Relaxed structures: P6/mmm TaB2(10-11) on P63mc CdSe(0001)A

5 cells of TaB2(10-11) on 4 of CdSe(0001)A, with [4-51-3] along [11-20]; the film is strained by +1.8% and −2.7% in the plane and +0.6% along its normal. The learned potential PET-MAD placed the film on the substrate, for up to three pairs of terminations. DFT then relaxed up to 6 Å on each side of the interface, with the rest of the substrate held and the rest of the film rigid, and the same atoms of each slab alone.

The interface (60 B, 28 Cd, 28 Se and 30 Ta atoms), relaxed in r2SCAN+rVV10:
146
Lattice="8.6569 0 0 -4.3285 7.4971 0 0 0 50.4" pbc="T T F"
Se 2.164 1.189 7.218
Se -0.056 5.033 7.221
Se 4.388 5.036 7.223
Cd 0.44 2.755 8.303
Cd 3.894 2.754 8.297
Cd 2.164 5.75 8.296
Cd -2.161 6.254 8.307
Se -0.002 2.505 10.895
Se 4.327 2.504 10.893
Se 2.164 6.253 10.891
Se -2.165 6.254 10.965
Cd 2.163 1.253 11.786
Cd 6.491 1.254 11.779
Cd -0.002 5.006 11.785
Cd 4.331 5.004 11.785
Se 2.164 1.25 14.434
Se 6.493 1.25 14.434
Se 0 4.998 14.434
Se 4.329 4.998 14.434
Cd 0 2.499 15.306
Cd 4.329 2.499 15.306
Cd -2.164 6.248 15.306
Cd 2.164 6.248 15.306
Se 0 2.499 17.959
Se 4.329 2.499 17.959
Se -2.164 6.248 17.959
Se 2.164 6.248 17.959
Cd 2.164 1.25 18.83
Cd 6.493 1.25 18.83
Cd 0 4.998 18.83
Cd 4.329 4.998 18.83
Se 2.164 1.25 21.483
Se 6.493 1.25 21.483
Se 0 4.998 21.483
Se 4.329 4.998 21.483
Cd 0 2.499 22.355
Cd 4.329 2.499 22.355
Cd -2.164 6.248 22.355
Cd 2.164 6.248 22.355
Se 0 2.499 25.007
Se 4.329 2.499 25.007
Se -2.164 6.248 25.007
Se 2.164 6.248 25.007
Cd 2.198 1.235 25.819
Cd 6.45 1.233 25.869
Cd -0.006 5.034 25.86
Cd 4.32 4.985 25.94
Se 2.428 1.263 28.437
Se 6.249 1.214 28.486
Se 0.018 4.902 28.532
Cd -0.01 2.284 28.579
Se 4.417 5.127 28.565
Cd 2.113 6.148 29.608
Cd -1.896 6.293 29.711
Cd 4.293 2.768 29.75
Se 0.121 0.254 30.598
B 0.807 1.325 32.141
B 4.196 4.179 32.148
B 1.622 5.693 32.09
B -0.998 7.216 32.134
B 6.804 2.681 32.183
B 5.82 3.985 32.521
B 0.61 6.985 32.519
Ta 7.147 0.323 32.595
Ta 4.594 1.86 32.581
Ta 1.995 3.368 32.596
Ta -0.627 4.86 32.579
Ta -3.218 6.32 32.575
B 2.37 0.995 32.713
B -0.259 2.52 32.695
B 3.209 5.446 32.682
B 2.906 1.949 34.227
B 0.307 3.455 34.226
B -2.285 4.936 34.242
B 3.77 6.452 34.229
B 5.486 0.449 34.255
Ta 0.671 1.09 34.576
Ta 6.729 2.577 34.606
Ta 4.141 4.098 34.604
Ta 1.552 5.605 34.557
Ta -1.061 7.076 34.586
B 7.093 0.212 34.924
B 4.501 1.726 34.903
B 1.9 3.219 34.912
B -0.694 4.714 34.904
B -3.292 6.206 34.92
B 7.676 1.213 36.316
B 5.073 2.714 36.318
B 2.478 4.221 36.298
B -0.111 5.715 36.308
B -2.714 7.216 36.308
Ta 5.428 0.345 36.686
Ta 2.839 1.841 36.671
Ta 0.243 3.329 36.679
Ta -2.348 4.836 36.676
Ta 3.705 6.34 36.666
B 0.6 0.959 37.011
B 6.66 2.459 37.011
B 4.063 3.958 37.011
B 1.466 5.457 37.011
B -1.132 6.957 37.011
B 3.765 0.444 38.405
B 1.168 1.943 38.405
B -1.429 3.443 38.405
B 4.63 4.942 38.405
B 2.033 6.442 38.405
Ta 7.582 1.056 38.751
Ta 4.984 2.555 38.751
Ta 2.387 4.055 38.751
Ta -0.21 5.554 38.751
Ta -2.807 7.053 38.751
B 5.341 0.175 39.099
B 2.744 1.675 39.099
B 0.147 3.174 39.099
B -2.45 4.673 39.099
B 3.61 6.173 39.099
B 5.919 1.174 40.486
B 3.322 2.674 40.486
B 0.725 4.173 40.486
B -1.872 5.672 40.486
B 4.187 7.172 40.486
Ta 3.678 0.288 40.827
Ta 1.08 1.787 40.827
Ta -1.517 3.287 40.827
Ta 4.543 4.786 40.827
Ta 1.946 6.286 40.827
B 7.514 0.938 41.169
B 4.917 2.437 41.169
B 2.32 3.937 41.169
B -0.277 5.436 41.169
B -2.874 6.936 41.169
B 2.016 0.409 42.848
Ta 5.838 1.031 42.814
B -0.581 1.908 42.848
Ta 3.241 2.53 42.814
B 5.479 3.408 42.848
Ta 0.644 4.03 42.814
B 2.882 4.907 42.848
Ta -1.953 5.529 42.814
B 0.284 6.407 42.848
Ta 4.107 7.029 42.814
B 3.643 0.227 43.225
B 1.046 1.727 43.225
B -1.551 3.226 43.225
B 4.509 4.726 43.225
B 1.912 6.225 43.225

The strained slab of P6/mmm TaB2(10-11) alone (60 B and 30 Ta atoms), relaxed in r2SCAN+rVV10:
90
Lattice="8.6569 0 0 -4.3285 7.4971 0 0 0 25.6" pbc="T T F"
B 0.689 1.115 7.252
B 6.749 2.614 7.252
B 4.151 4.114 7.252
B 1.554 5.613 7.252
B -1.043 7.113 7.252
B 2.307 0.919 7.548
B -0.29 2.419 7.548
B 5.77 3.918 7.548
B 3.173 5.418 7.548
B 0.576 6.917 7.548
Ta 7.138 0.29 7.678
Ta 4.541 1.79 7.678
Ta 1.944 3.289 7.678
Ta -0.653 4.789 7.678
Ta -3.25 6.288 7.678
B 5.475 0.408 9.336
B 2.878 1.907 9.336
B 0.281 3.407 9.336
B -2.317 4.906 9.336
B 3.743 6.406 9.336
Ta 0.654 1.055 9.676
Ta 6.714 2.554 9.676
Ta 4.117 4.053 9.676
Ta 1.52 5.553 9.676
Ta -1.077 7.052 9.676
B 7.075 0.181 9.999
B 4.478 1.68 9.999
B 1.881 3.179 9.999
B -0.716 4.679 9.999
B -3.313 6.178 9.999
B 7.657 1.188 11.399
B 5.059 2.688 11.399
B 2.462 4.187 11.399
B -0.135 5.687 11.399
B -2.732 7.186 11.399
Ta 5.421 0.315 11.762
Ta 2.824 1.815 11.762
Ta 0.227 3.314 11.762
Ta -2.37 4.813 11.762
Ta 3.69 6.313 11.762
B 0.58 0.926 12.103
B 6.64 2.426 12.103
B 4.043 3.925 12.103
B 1.446 5.425 12.103
B -1.152 6.924 12.103
B 3.745 0.411 13.497
B 1.148 1.911 13.497
B -1.45 3.41 13.497
B 4.61 4.909 13.497
B 2.013 6.409 13.497
Ta 7.562 1.023 13.842
Ta 4.965 2.522 13.842
Ta 2.367 4.022 13.842
Ta -0.23 5.521 13.842
Ta -2.827 7.021 13.842
B 5.322 0.142 14.191
B 2.724 1.642 14.191
B 0.127 3.141 14.191
B -2.47 4.641 14.191
B 3.59 6.14 14.191
B 5.899 1.141 15.578
B 3.302 2.641 15.578
B 0.705 4.14 15.578
B -1.892 5.64 15.578
B 4.168 7.139 15.578
Ta 3.658 0.255 15.919
Ta 1.06 1.755 15.919
Ta -1.537 3.254 15.919
Ta 4.523 4.753 15.919
Ta 1.926 6.253 15.919
B 7.494 0.905 16.26
B 4.897 2.405 16.26
B 2.3 3.904 16.26
B -0.297 5.403 16.26
B -2.894 6.903 16.26
B 1.996 0.376 17.94
Ta 5.818 0.998 17.906
B -0.601 1.875 17.94
Ta 3.221 2.498 17.906
B 5.459 3.375 17.94
Ta 0.624 3.997 17.906
B 2.862 4.874 17.94
Ta -1.973 5.496 17.906
B 0.264 6.374 17.94
Ta 4.087 6.996 17.906
B 3.623 0.195 18.317
B 1.026 1.694 18.317
B -1.571 3.193 18.317
B 4.489 4.693 18.317
B 1.892 6.192 18.317
